Relaxed point defects in VMgO2 (I41/amd)

Each is one defect in a periodic cell, named by the atoms that it adds and removes. Nearby atoms may have rearranged, and its site needn't be the most stable one. Unless it was free, the lattice is the bulk crystal's, which may come from another functional.

One V vacancy (Mg24O48V23, net moment 3.3 μB), relaxed in r2SCAN+U:
95
Lattice="-6.4316 -6.4316 -4.2306 6.4316 -6.4316 -4.2306 17.1511 -17.1511 0" pbc="T T T"
Mg 6.439 -19.294 -8.458
Mg 15.004 -25.732 -6.368
V 12.835 -23.585 -6.353
O 15.007 -23.581 -6.413
V 8.591 -19.304 -6.355
O 10.724 -19.283 -6.417
Mg 6.437 -17.151 -6.365
V 4.279 -14.997 -6.373
O 6.433 -15.009 -6.417
Mg 2.062 -12.861 -6.42
O -2.138 -10.718 -6.414
V 0.002 -10.747 -6.38
O 2.141 -10.717 -6.413
O 12.865 -25.724 -6.315
O 17.153 -25.731 -6.311
Mg 10.72 -21.526 -6.306
O 12.864 -21.447 -6.315
O 8.582 -17.148 -6.316
O 4.301 -12.858 -6.319
O 0.002 -12.861 -6.209
O 15.017 -21.451 -4.298
O 19.286 -21.451 -4.296
O 10.722 -21.328 -4.279
V 10.721 -19.271 -4.253
O 6.438 -17.162 -4.315
O 15.002 -17.156 -4.317
O 10.721 -17.12 -4.303
Mg 12.872 -17.143 -4.25
V 10.723 -14.992 -4.251
O 2.161 -12.857 -4.293
O 6.434 -12.891 -4.297
Mg 8.583 -12.865 -4.259
O 10.704 -12.852 -4.298
V -2.15 -10.712 -4.255
V 2.153 -10.713 -4.252
V 6.431 -10.742 -4.254
O 6.432 -8.687 -4.281
O -2.133 -8.566 -4.305
Mg 0.001 -8.592 -4.253
O 2.136 -8.565 -4.302
Mg 4.376 -8.495 -4.252
V 15.033 -23.585 -4.246
V 19.271 -23.584 -4.245
Mg 8.665 -21.519 -4.248
Mg 12.779 -21.518 -4.249
Mg 17.151 -21.422 -4.238
O 8.571 -19.284 -4.194
O 12.869 -19.283 -4.197
V 15.007 -19.305 -4.249
O 17.153 -19.312 -4.203
Mg 8.574 -17.151 -4.249
V 2.15 -15.003 -4.25
O 4.289 -14.996 -4.207
V 6.425 -15.017 -4.247
O 8.576 -15.01 -4.199
O 12.865 -15.01 -4.182
Mg 4.277 -12.875 -4.248
O 0.001 -10.715 -4.185
O 4.286 -10.723 -4.203
O 8.579 -10.729 -4.202
O -4.154 -6.431 -4.218
O 0.001 -6.437 -4.198
O 4.156 -6.431 -4.219
O 17.152 -17.153 -2.292
O 12.866 -17.152 -2.179
O 8.571 -12.871 -2.186
O 12.867 -12.867 -2.174
O 4.296 -8.569 -2.184
O 8.569 -8.573 -2.187
Mg 4.375 -6.428 -2.192
O 0 -4.301 -2.187
Mg 12.869 -19.299 -2.139
O 15.007 -19.292 -2.087
Mg 17.152 -19.211 -2.076
V 10.721 -17.156 -2.138
V 15.037 -17.153 -2.124
Mg 8.566 -15.012 -2.127
O 10.719 -15.012 -2.08
Mg 12.875 -15.014 -2.124
O 15.01 -15.017 -2.082
V 6.424 -12.869 -2.128
V 10.715 -12.868 -2.135
Mg 4.296 -10.71 -2.145
O 6.431 -10.716 -2.083
Mg 8.566 -10.712 -2.147
O 10.717 -10.717 -2.095
V 2.155 -8.568 -2.141
V 6.433 -8.545 -2.147
Mg -0.001 -6.434 -2.126
O 2.131 -6.43 -2.088
V -2.144 -4.285 -2.131
V 2.145 -4.285 -2.132
V 12.866 -12.876 -0.013
Mg 10.715 -10.721 -0.043
Mg 2.057 -2.062 -0.021
